Relaxed structures from a DFT study of gaseous CF3Br; name: bromotrifluoromethane

They can include metastable forms and fragments. An ion may have rearranged or come apart. Learned potentials proposed many of the starting structures.

The neutral form of CF3Br (1 Br, 1 C and 3 F atoms, singlet), relaxed in ωB97X-D3(BJ):
5
pbc="F F F"
C -0.028 0.1 -0.03
F -0.991 0.051 -0.944
F -0.472 0.785 1.019
F 1.015 0.741 -0.545
Br 0.476 -1.678 0.5

The anion of CF3Br (1 Br, 1 C and 3 F atoms, charge -1, doublet), relaxed in ωB97X-D3(BJ):
5
pbc="F F F"
C -0.06 0.215 -0.068
F -1.043 0.184 -0.997
F -0.517 0.969 0.96
F 0.975 0.891 -0.618
Br 0.644 -2.259 0.723
